Relaxed surfaces of RhSn (P213)

Miller indices refer to the conventional cell with roughly a = 5.1 Å. A slab's termination, or an adsorbate's site, needn't be the most stable one. Unless it was free, the lattice is the bulk crystal's, which may come from another functional.

A (100) slab (8 Rh and 8 Sn atoms), relaxed in RPBE:
16
Lattice="5.2413 0 0 0 5.2413 0 0 0 23.3298" pbc="T T F"
Sn 0.953 1.898 7.242
Rh 1.768 4.528 7.461
Sn 4.362 4.508 8.026
Rh 3.459 1.929 8.355
Rh 0.746 0.833 9.836
Sn 1.755 3.477 9.913
Sn 3.45 0.832 10.81
Rh 4.468 3.401 10.888
Rh 1.847 4.461 12.442
Sn 0.829 1.789 12.52
Sn 4.376 4.385 13.417
Rh 3.367 1.787 13.494
Rh 0.839 0.691 14.975
Sn 1.741 3.354 15.303
Rh 4.389 3.334 15.869
Sn 3.574 0.722 16.088

A (100) slab with CO added as an adsorbate (1 C, 1 O, 8 Rh and 8 Sn atoms), relaxed in RPBE with the first 10 atoms held:
18
Lattice="5.2413 0 0 0 5.2413 0 0 0 23.3298" pbc="T T F"
Sn 0.953 1.898 5.992
Rh 1.768 4.528 6.211
Sn 4.362 4.508 6.776
Rh 3.459 1.929 7.105
Rh 0.746 0.833 8.586
Sn 1.755 3.477 8.663
Sn 3.45 0.832 9.56
Rh 4.468 3.401 9.638
Rh 1.847 4.461 11.192
Sn 0.829 1.789 11.27
Sn 4.361 4.358 12.179
Rh 3.363 1.844 12.299
Rh 0.748 0.645 13.717
Sn 1.664 3.306 14.094
Sn 3.44 0.655 14.792
Rh 4.318 3.192 14.889
C 4.478 3.278 16.76
O 4.596 3.333 17.914
